Relaxed structures: NbCoTe2

Sheets with different numbers of (0001) layers were taken from layered NbCoTe2, stacked as in the bulk. Indices refer to the conventional cell of the ordered crystal (P3m1). Each sheet stands free in vacuum, and its atoms and in-plane lattice relaxed.

NbCoTe2 (P3m1), relaxed in rVV10 (our DFT code):
{"group": "P3m1", "cell": {"a": 4.048, "c": 6.917}, "sites": [["Co", "1a", 0, 0, 0.0037], ["Nb", "1b", "1/3", "2/3", 0.1266], ["Te", "1a", 0, 0, 0.3732], ["Te", "1c", "2/3", "1/3", 0.8314]]}

NbCoTe2 (P3m1), relaxed in LDA (GPAW):
{"group": "P3m1", "cell": {"a": 3.926, "c": 6.649}, "sites": [["Co", "1a", 0, 0, 0.0017], ["Nb", "1b", "1/3", "2/3", 0.1272], ["Te", "1a", 0, 0, 0.3765], ["Te", "1c", "2/3", "1/3", 0.8295]]}

A sheet of NbCoTe2 (P3m1), 1 layer, relaxed in r2SCAN+D3(BJ) (our DFT code):
4
Lattice="3.9926 0 0 -1.9963 3.4577 0 0 0 16.7469" pbc="T T F"
Te 0 0 6.542
Nb 1.996 1.153 8.209
Co 0 0 9.035
Te 0 2.305 10.222

A sheet of NbCoTe2 (P3m1), 1 layer, relaxed in rVV10 (our DFT code):
4
Lattice="4.0527 0 0 -2.0264 3.5098 0 0 0 16.7469" pbc="T T F"
Te 0 0 6.507
Nb 2.026 1.17 8.204
Co 0 0 9.043
Te 0 2.34 10.253

A sheet of NbCoTe2 (P3m1), 1 layer, relaxed in LDA (GPAW):
4
Lattice="3.9357 0 0 -1.9678 3.4084 0 0 0 16.7469" pbc="T T F"
Te 0 0 6.571
Nb 1.968 1.136 8.21
Co 0 0 9.032
Te 0 2.272 10.194

A sheet of NbCoTe2 (P3m1), 2 layers, relaxed in r2SCAN+D3(BJ) (our DFT code):
8
Lattice="3.9895 0 0 -1.9948 3.455 0 0 0 23.6633" pbc="T T F"
Te 0 0 6.562
Nb 1.995 1.152 8.232
Co 0 0 9.06
Te 0 2.303 10.237
Te 0 0 13.437
Nb 1.995 1.152 15.105
Co 0 0 15.937
Te 0 2.303 17.112

A sheet of NbCoTe2 (P3m1), 2 layers, relaxed in rVV10 (our DFT code):
8
Lattice="4.052 0 0 -2.026 3.5091 0 0 0 23.6633" pbc="T T F"
Te 0 0 6.497
Nb 2.026 1.17 8.198
Co 0 0 9.04
Te 0 2.339 10.243
Te 0 0 13.426
Nb 2.026 1.17 15.13
Co 0 0 15.975
Te 0 2.339 17.172

A sheet of NbCoTe2 (P3m1), 2 layers, relaxed in LDA (GPAW):
8
Lattice="3.9324 0 0 -1.9662 3.4055 0 0 0 23.6633" pbc="T T F"
Te 0 0 6.698
Nb 1.966 1.135 8.343
Co 0 0 9.169
Te 0 2.27 10.326
Te 0 0 13.345
Nb 1.966 1.135 14.999
Co 0 0 15.827
Te 0 2.27 16.974

A sheet of NbCoTe2 (P3m1), 3 layers, relaxed in r2SCAN+D3(BJ) (our DFT code):
12
Lattice="3.9877 0 0 -1.9938 3.4534 0 0 0 30.5797" pbc="T T F"
Te 0 0 6.592
Nb 1.994 1.151 8.264
Co 0 0 9.094
Te 0 2.302 10.268
Te 0 0 13.459
Nb 1.994 1.151 15.127
Co 0 0 15.959
Te 0 2.302 17.13
Te 0 0 20.32
Nb 1.994 1.151 21.988
Co 0 0 22.824
Te 0 2.302 23.994

A sheet of NbCoTe2 (P3m1), 3 layers, relaxed in rVV10 (our DFT code):
12
Lattice="4.0512 0 0 -2.0256 3.5085 0 0 0 30.5797" pbc="T T F"
Te 0 0 6.492
Nb 2.026 1.169 8.195
Co 0 0 9.038
Te 0 2.339 10.238
Te 0 0 13.419
Nb 2.026 1.169 15.123
Co 0 0 15.968
Te 0 2.339 17.166
Te 0 0 20.345
Nb 2.026 1.169 22.049
Co 0 0 22.897
Te 0 2.339 24.09

A sheet of NbCoTe2 (P3m1), 3 layers, relaxed in LDA (GPAW):
12
Lattice="3.9304 0 0 -1.9652 3.4038 0 0 0 30.5797" pbc="T T F"
Te 0 0 6.829
Nb 1.965 1.135 8.477
Co 0 0 9.306
Te 0 2.269 10.458
Te 0 0 13.474
Nb 1.965 1.135 15.129
Co 0 0 15.958
Te 0 2.269 17.109
Te 0 0 20.127
Nb 1.965 1.135 21.782
Co 0 0 22.614
Te 0 2.269 23.756
